Relaxed point defects in Ca3Si2O7 (P21/c)

Each is one defect in a periodic cell, named by the atoms that it adds and removes. Nearby atoms may have rearranged, and its site needn't be the most stable one. Unless it was free, the lattice is the bulk crystal's, which may come from another functional.

Ga in place of one Si atom (Ca24GaO56Si15, charge +3), loosely relaxed in HSE06:
96
Lattice="5.2063 0 -9.1866 7.8582 -8.89 0.0058 -7.8582 -8.89 -0.0058" pbc="T T T"
Ca 7.49 -12.596 -9.147
Ca 7.322 -3.916 -9.135
O 5.238 -5.857 -8.702
O 8.178 -7.939 -8.509
Si 4.59 -2.482 -8.363
O 5.258 -14.865 -8.325
Si 4.669 -11.438 -8.287
O 0.416 -8.001 -8.347
O 4.512 -9.834 -8.229
O 4.416 -0.878 -8.207
O 3.215 -3.205 -7.962
Ca 9.927 -9.615 -7.933
O 1.061 -5.346 -7.864
O 8.912 -5.315 -7.933
O 3.351 -12.174 -7.725
Ca 2.152 -9.703 -7.698
Ca 5.938 -8.148 -7.712
O 0.4 -11.243 -7.584
Ca -1.852 -8.24 -7.631
O 8.365 -11.129 -7.419
Si 8.595 -6.819 -7.424
O 5.931 -11.905 -7.299
Si 0.775 -6.837 -7.303
O 5.754 -3.04 -7.308
O 9.989 -7.471 -6.799
Si -0.803 -11.251 -6.511
O 2.104 -7.491 -6.539
Si 7.136 -11.176 -6.374
Ca 6.088 -14.009 -6.335
Ca 1.687 -12.677 -6.262
O 7.433 -6.763 -6.295
O -0.382 -6.837 -6.166
Ca 1.872 -3.819 -6.226
O -1.148 -9.774 -5.963
Ca 5.687 -5.257 -6.017
O 4.648 -7.594 -5.898
O 6.656 -9.748 -5.839
O 3.346 -5.358 -5.479
O -0.529 -12.394 -5.411
O -3.237 -7.439 -5.364
Si 3.243 -6.966 -5.438
O 7.444 -12.388 -5.341
O 2.353 -10.315 -5.336
Ga 2.763 -16.766 -5.177
O 2.746 -0.872 -5.151
O 4.495 -14.99 -4.896
Ca 4.742 -9.455 -4.569
Ca 0.549 -8.437 -4.641
Ca 7.812 -8.157 -4.521
Ca -2.678 -9.69 -4.383
O -2.255 -5.715 -4.083
O 2.742 -7.503 -3.986
O 2.127 -3.215 -3.972
O 1.952 -12.539 -3.925
Si 2.018 -10.918 -3.869
Si 2.153 -1.63 -3.78
O 2.056 -16.107 -3.706
O 5.739 -5.38 -3.744
O 0.657 -10.32 -3.259
O 8.586 -9.997 -3.283
O -1.409 -8.158 -3.237
Ca -0.43 -12.615 -3.124
O 6.152 -8.01 -3.083
Ca 3.366 -4.97 -3.096
Ca -0.152 -3.43 -3.05
O 5.766 -11.104 -2.996
Ca 3.063 -14.157 -2.893
O 3.252 -10.41 -2.884
O -2.143 -11.148 -2.813
O -4.528 -10.122 -2.693
Si -1.943 -6.76 -2.723
Si 5.852 -6.503 -2.599
Si 4.512 -11.064 -1.989
O -0.824 -5.786 -2.035
Si -3.37 -10.955 -1.773
O -3.244 -6.683 -1.823
O -0.76 -14.745 -1.678
Ca 3.038 -8.11 -1.598
O 4.577 -6.427 -1.623
O 1.677 -5.398 -1.628
Ca -0.662 -9.668 -1.476
Ca 7.06 -9.522 -1.5
O 4.067 -12.506 -1.408
Ca -4.95 -8.155 -1.382
O -3.91 -12.369 -1.262
O 1.795 -14.448 -1.142
O 0.702 -7.86 -1.123
Si 0.479 -6.268 -1.02
O 4.726 -9.862 -0.935
O 0.668 -16.822 -0.79
Si 0.474 -15.222 -0.667
O -2.996 -9.794 -0.745
O -0.078 -2.843 -0.672
O -0.076 -11.894 -0.591
Ca -2.339 -13.802 -0.071
Ca -2.298 -4.998 -0.112

Ga in place of one Si atom (Ca24GaO56Si15, charge +2, atomic moments summing to 0.8 μB), loosely relaxed in HSE06:
96
Lattice="5.2063 0 -9.1866 7.8582 -8.89 0.0058 -7.8582 -8.89 -0.0058" pbc="T T T"
Ca 7.477 -12.7 -9.111
Ca 7.384 -3.976 -9.091
O 5.246 -5.865 -8.657
O 8.151 -7.934 -8.504
O 5.334 -14.833 -8.44
Si 4.613 -2.469 -8.39
Si 4.658 -11.452 -8.289
O 0.451 -7.978 -8.336
O 4.45 -0.861 -8.265
O 4.493 -9.852 -8.215
Ca 9.936 -9.662 -7.963
O 3.246 -3.166 -7.912
O 9.132 -5.461 -7.77
O 1.111 -5.328 -7.839
O 3.356 -12.191 -7.698
Ca 2.157 -9.702 -7.659
Ca -1.813 -8.216 -7.713
Ca 5.877 -8.139 -7.722
O 0.456 -11.288 -7.561
O 8.352 -11.124 -7.461
O 5.803 -3.019 -7.357
O 5.928 -11.939 -7.324
Si 8.535 -6.896 -7.341
Si 0.772 -6.806 -7.287
Si -0.772 -11.247 -6.518
O 9.563 -7.868 -6.466
O 2.057 -7.48 -6.465
Si 7.116 -11.168 -6.427
O 7.281 -6.689 -6.343
Ca 1.744 -12.712 -6.205
O -0.416 -6.806 -6.183
Ca 1.864 -3.78 -6.184
Ca 6.006 -14.004 -6.112
O 3.921 -15.063 -6.02
O -1.117 -9.757 -6.002
Ca 5.617 -5.203 -6.032
O 4.387 -16.314 -5.926
O 6.596 -9.745 -5.907
O 4.597 -7.59 -5.882
O 3.322 -5.331 -5.455
O -0.542 -12.38 -5.401
O 7.46 -12.339 -5.37
Si 3.215 -6.938 -5.4
O 2.377 -10.31 -5.297
Ga 2.777 -16.938 -5.051
O 2.921 -1.036 -4.994
Ca 7.79 -8.193 -4.667
Ca 4.706 -9.457 -4.569
Ca 0.511 -8.346 -4.609
Ca -2.604 -9.681 -4.38
O 1.938 -12.512 -3.868
O 2.733 -7.448 -3.933
O -2.341 -5.423 -3.92
Si 1.983 -10.889 -3.834
O 5.707 -5.353 -3.752
O 2.035 -3.309 -3.839
Si 2.13 -1.723 -3.672
O 2.358 -16.138 -3.57
O 8.549 -9.981 -3.401
O 0.59 -10.285 -3.294
O -1.474 -7.997 -3.348
O 6.201 -7.988 -3.161
Ca -0.438 -12.594 -3.102
Ca -0.374 -3.533 -3.117
O 5.685 -11.035 -3.027
Ca 3.387 -4.994 -3.032
Ca 3.304 -14.079 -2.945
O -2.22 -11.142 -2.819
O 3.175 -10.354 -2.812
Si -1.912 -6.527 -2.818
Si 5.912 -6.496 -2.637
O -4.677 -10.219 -2.474
Si 4.475 -10.989 -1.962
O -0.644 -5.76 -2.035
O -0.651 -14.737 -1.791
Si -3.396 -10.986 -1.705
O -3.061 -6.588 -1.681
Ca 7.105 -9.51 -1.571
Ca 3.031 -8.025 -1.56
O 4.696 -6.452 -1.59
Ca -0.725 -9.621 -1.477
Ca -4.806 -8.054 -1.396
O 1.879 -5.603 -1.432
O 4.081 -12.419 -1.331
O 1.913 -14.481 -1.222
O -3.832 -12.433 -1.174
O 4.757 -9.762 -0.958
O 0.66 -7.918 -1.047
Si 0.519 -6.314 -0.962
O 0.738 -16.832 -0.861
Si 0.572 -15.228 -0.767
O -2.97 -9.812 -0.71
O -0.108 -2.878 -0.703
O -0.135 -11.904 -0.609
Ca -2.244 -4.987 -0.106
Ca -2.206 -13.878 -0.018

Ga in place of one Si atom (Ca24GaO56Si15, charge +1), loosely relaxed in HSE06:
96
Lattice="5.2063 0 -9.1866 7.8582 -8.89 0.0058 -7.8582 -8.89 -0.0058" pbc="T T T"
Ca 7.487 -12.804 -9.063
Ca 7.43 -3.978 -9.107
O 8.038 -7.938 -8.599
O 5.303 -5.837 -8.633
O 5.321 -14.872 -8.453
Si 4.652 -2.499 -8.382
Si 4.625 -11.522 -8.279
O 0.439 -8.03 -8.272
O 4.482 -0.899 -8.295
O 4.49 -9.914 -8.212
Ca 9.976 -9.787 -7.934
O 1.2 -5.387 -7.911
O 9.046 -5.439 -7.929
O 3.273 -3.172 -7.884
Ca 5.883 -8.188 -7.735
O 3.336 -12.255 -7.646
Ca 2.162 -9.782 -7.61
Ca -1.845 -8.259 -7.633
O 0.499 -11.363 -7.546
O 8.342 -11.233 -7.452
Si 8.53 -6.902 -7.479
O 5.908 -12.037 -7.346
Si 0.822 -6.824 -7.284
O 5.841 -3.032 -7.342
O 9.679 -7.852 -6.771
Si -0.718 -11.289 -6.496
O 2.122 -7.515 -6.503
Si 7.09 -11.29 -6.427
O 7.348 -6.75 -6.378
Ca 1.844 -3.86 -6.194
Ca 5.744 -14.286 -6.056
Ca 1.728 -12.871 -6.098
O -0.313 -6.713 -6.147
O -1.004 -9.799 -5.97
Ca 5.681 -5.245 -6.05
O 6.62 -9.839 -5.921
O 4.644 -7.615 -5.875
O -3.047 -7.646 -5.809
Ga 3.086 -16.623 -5.516
O 3.365 -5.357 -5.488
O 7.416 -12.462 -5.372
O -0.507 -12.44 -5.392
Si 3.253 -6.963 -5.42
O 2.414 -10.285 -5.258
O 2.805 -0.811 -5.053
O 2.55 -14.781 -4.982
Ca 7.968 -8.265 -4.769
Ca 4.787 -9.472 -4.561
Ca 0.509 -8.312 -4.607
Ca -2.642 -9.482 -4.49
O 2.167 -15.873 -3.999
O 2.739 -7.43 -3.954
O 2.137 -3.22 -3.95
Si 1.998 -10.809 -3.782
O -2.351 -5.383 -3.848
O 5.734 -5.332 -3.768
Si 2.16 -1.622 -3.766
O 1.889 -12.411 -3.72
O 8.55 -10.005 -3.368
O -1.404 -7.955 -3.277
O 6.308 -7.983 -3.251
O 0.631 -10.161 -3.237
Ca -0.451 -12.54 -3.092
Ca 3.413 -4.973 -3.084
Ca -0.341 -3.521 -3.137
O 5.704 -11.048 -2.993
Ca 3.322 -13.979 -2.937
O -2.199 -11.029 -2.871
O 3.224 -10.28 -2.786
Si -1.908 -6.505 -2.784
Si 5.963 -6.512 -2.695
O -4.644 -10.109 -2.557
O -0.673 -5.711 -1.968
Si 4.492 -10.959 -1.93
O -0.621 -14.764 -1.81
Si -3.394 -10.923 -1.782
O -3.088 -6.595 -1.676
O 4.725 -6.488 -1.664
Ca 7.125 -9.514 -1.575
Ca 3.015 -8.022 -1.613
Ca -0.758 -9.589 -1.486
O 1.871 -5.586 -1.491
O -3.839 -12.384 -1.28
O 4.073 -12.379 -1.292
Ca -4.748 -8.071 -1.271
O 1.95 -14.564 -1.217
O 0.623 -7.893 -1.043
Si 0.529 -6.291 -0.951
O 0.778 -16.873 -0.879
O 4.81 -9.739 -0.932
Si 0.579 -15.274 -0.772
O -3.014 -9.801 -0.7
O -0.094 -2.933 -0.694
O -0.254 -11.987 -0.616
Ca -2.221 -13.843 -0.093
Ca -2.19 -4.956 -0.121

Ga in place of one Si atom (Ca24GaO56Si15, charge -1), relaxed in HSE06:
96
Lattice="5.2063 0 -9.1866 7.8582 -8.89 0.0058 -7.8582 -8.89 -0.0058" pbc="T T T"
Ca 7.44 -12.78 -9.112
Ca 7.456 -3.944 -9.1
O 5.271 -14.791 -8.519
O 5.349 -5.895 -8.512
Si 4.623 -11.416 -8.377
O 0.441 -7.979 -8.384
O 8.165 -7.963 -8.441
Si 4.629 -2.536 -8.362
O 4.478 -9.811 -8.282
O 4.5 -0.932 -8.291
O 3.231 -12.072 -7.924
O 8.995 -5.387 -7.872
O 1.181 -5.35 -7.896
O 3.245 -3.191 -7.878
Ca 2.135 -9.727 -7.745
Ca 10.006 -9.715 -7.722
O 0.411 -11.23 -7.569
Ca -1.868 -8.228 -7.633
Ca 5.955 -8.224 -7.634
O 8.272 -11.206 -7.542
O 5.804 -11.958 -7.333
Si 8.568 -6.857 -7.34
Si 0.775 -6.805 -7.337
O 5.807 -3.078 -7.313
O 9.786 -7.652 -6.565
Si -0.774 -11.275 -6.474
Si 7.062 -11.257 -6.469
O 2.044 -7.519 -6.497
O 7.379 -6.77 -6.241
O -0.4 -6.733 -6.239
Ca 1.866 -12.67 -6.141
Ca 1.836 -3.78 -6.149
Ca 5.636 -14.203 -6.027
Ca 5.676 -5.279 -6.049
O -1.151 -9.819 -5.909
O 6.653 -9.805 -5.915
O -3.095 -7.672 -5.88
O 4.58 -7.635 -5.878
O 3.405 -14.061 -5.458
O 3.33 -5.365 -5.505
Ga 3.188 -15.859 -5.388
O -0.47 -12.447 -5.415
O 7.387 -12.424 -5.412
Si 3.192 -6.971 -5.423
O 2.467 -10.356 -5.265
O 2.512 -1.49 -5.254
Ca 0.355 -8.335 -4.68
Ca -2.998 -9.432 -4.55
Ca 8.307 -8.296 -4.627
Ca 4.876 -9.427 -4.516
O 2.7 -7.415 -3.939
Si 2.01 -10.792 -3.768
O 5.678 -5.358 -3.773
O -2.149 -5.341 -3.753
Si 2.023 -1.932 -3.77
O 2.534 -16.307 -3.735
O 1.877 -3.54 -3.69
O 1.845 -12.388 -3.64
O 8.498 -10.158 -3.289
O 0.649 -10.096 -3.277
O -1.442 -7.975 -3.255
O 6.408 -7.982 -3.269
Ca 3.331 -14.017 -3.069
Ca -0.458 -12.518 -3.128
Ca -0.463 -3.628 -3.148
O -2.188 -11.035 -2.955
Ca 3.369 -5.115 -3.046
O 5.68 -11.011 -2.939
O -4.66 -10.294 -2.722
O 3.217 -10.253 -2.744
Si -1.86 -6.521 -2.706
Si 5.995 -6.528 -2.715
O -0.608 -14.703 -1.868
Si -3.392 -10.986 -1.877
Si 4.467 -10.958 -1.874
O -0.607 -5.803 -1.843
Ca -0.775 -9.557 -1.556
O -3.066 -6.572 -1.634
O 4.787 -6.585 -1.643
Ca 7.107 -9.561 -1.547
Ca -4.83 -8.05 -1.504
Ca 3.03 -8.065 -1.49
O 1.947 -14.56 -1.262
O -3.797 -12.444 -1.321
O 4.055 -12.409 -1.314
O 1.96 -5.706 -1.323
O 0.701 -16.845 -0.893
O 0.684 -7.962 -0.919
Si 0.568 -15.24 -0.809
O -3.074 -9.814 -0.826
O 4.778 -9.786 -0.818
Si 0.581 -6.359 -0.819
O -0.093 -11.854 -0.677
O -0.122 -3.004 -0.663
Ca -2.236 -4.956 -0.103
Ca -2.234 -13.911 -0.042

Ga in place of one Si atom (Ca24GaO56Si15, atomic moments summing to 0.8 μB), loosely relaxed in HSE06:
96
Lattice="5.2063 0 -9.1866 7.8582 -8.89 0.0058 -7.8582 -8.89 -0.0058" pbc="T T T"
Ca 7.43 -12.809 -9.113
Ca 7.441 -3.938 -9.104
O 5.344 -14.798 -8.53
O 8.155 -7.977 -8.454
O 5.337 -5.887 -8.518
Si 4.626 -11.45 -8.371
Si 4.639 -2.52 -8.361
O 4.477 -9.846 -8.278
O 0.444 -7.985 -8.341
O 4.501 -0.917 -8.286
O 3.242 -12.114 -7.905
O 1.176 -5.356 -7.892
O 9.012 -5.398 -7.876
O 3.257 -3.182 -7.874
Ca 9.999 -9.728 -7.754
Ca 2.155 -9.737 -7.713
Ca 5.922 -8.22 -7.66
O 0.438 -11.249 -7.573
Ca -1.855 -8.229 -7.637
O 8.27 -11.215 -7.537
Si 8.545 -6.859 -7.368
O 5.809 -11.996 -7.328
Si 0.777 -6.8 -7.304
O 5.816 -3.061 -7.309
O 9.749 -7.668 -6.564
Si -0.749 -11.279 -6.482
Si 7.056 -11.276 -6.474
O 2.041 -7.514 -6.472
O 7.354 -6.768 -6.274
O -0.408 -6.725 -6.218
Ca 1.854 -12.681 -6.141
Ca 5.667 -5.266 -6.053
Ca 1.845 -3.775 -6.147
Ca 5.675 -14.177 -6.014
O -1.102 -9.812 -5.929
O 6.619 -9.827 -5.922
O -3.097 -7.714 -5.851
O 4.578 -7.64 -5.877
Ga 3.192 -15.872 -5.508
O 3.332 -5.361 -5.496
O 3.373 -14.103 -5.378
O -0.458 -12.443 -5.412
O 7.39 -12.429 -5.407
Si 3.2 -6.967 -5.413
O 2.475 -10.362 -5.259
O 2.534 -1.412 -5.245
Ca 8.112 -8.406 -4.752
Ca 0.384 -8.32 -4.657
Ca -2.912 -9.513 -4.576
Ca 4.804 -9.45 -4.527
O 2.716 -7.421 -3.929
O 2.464 -16.394 -3.777
Si 2.01 -10.797 -3.761
O 5.691 -5.354 -3.774
O -2.136 -5.337 -3.762
Si 2.038 -1.889 -3.772
O 1.909 -3.495 -3.702
O 1.855 -12.395 -3.642
O 0.647 -10.107 -3.279
O 8.504 -10.131 -3.299
O -1.444 -7.981 -3.257
O 6.381 -7.993 -3.283
Ca -0.454 -12.528 -3.126
Ca -0.438 -3.614 -3.137
Ca 3.443 -13.887 -3.018
Ca 3.369 -5.1 -3.047
O -2.184 -11.037 -2.931
O 5.678 -11.021 -2.948
O 3.214 -10.256 -2.738
O -4.64 -10.227 -2.732
Si -1.847 -6.521 -2.717
Si 5.987 -6.536 -2.724
O -0.601 -14.737 -1.872
Si -3.398 -10.965 -1.867
Si 4.478 -10.944 -1.87
O -0.612 -5.797 -1.843
O -3.079 -6.561 -1.67
O 4.781 -6.569 -1.65
Ca 7.115 -9.55 -1.551
Ca -0.76 -9.569 -1.547
Ca 3.029 -8.055 -1.5
Ca -4.767 -8.071 -1.383
O 1.967 -14.587 -1.342
O -3.822 -12.42 -1.323
O 4.065 -12.389 -1.288
O 1.954 -5.695 -1.33
O 0.749 -16.863 -0.897
O 0.676 -7.955 -0.923
Si 0.595 -15.259 -0.833
O -3.079 -9.8 -0.807
O 4.794 -9.764 -0.831
Si 0.578 -6.352 -0.824
O -0.098 -11.89 -0.673
O -0.103 -2.983 -0.663
Ca -2.246 -13.899 -0.082
Ca -2.212 -4.962 -0.08
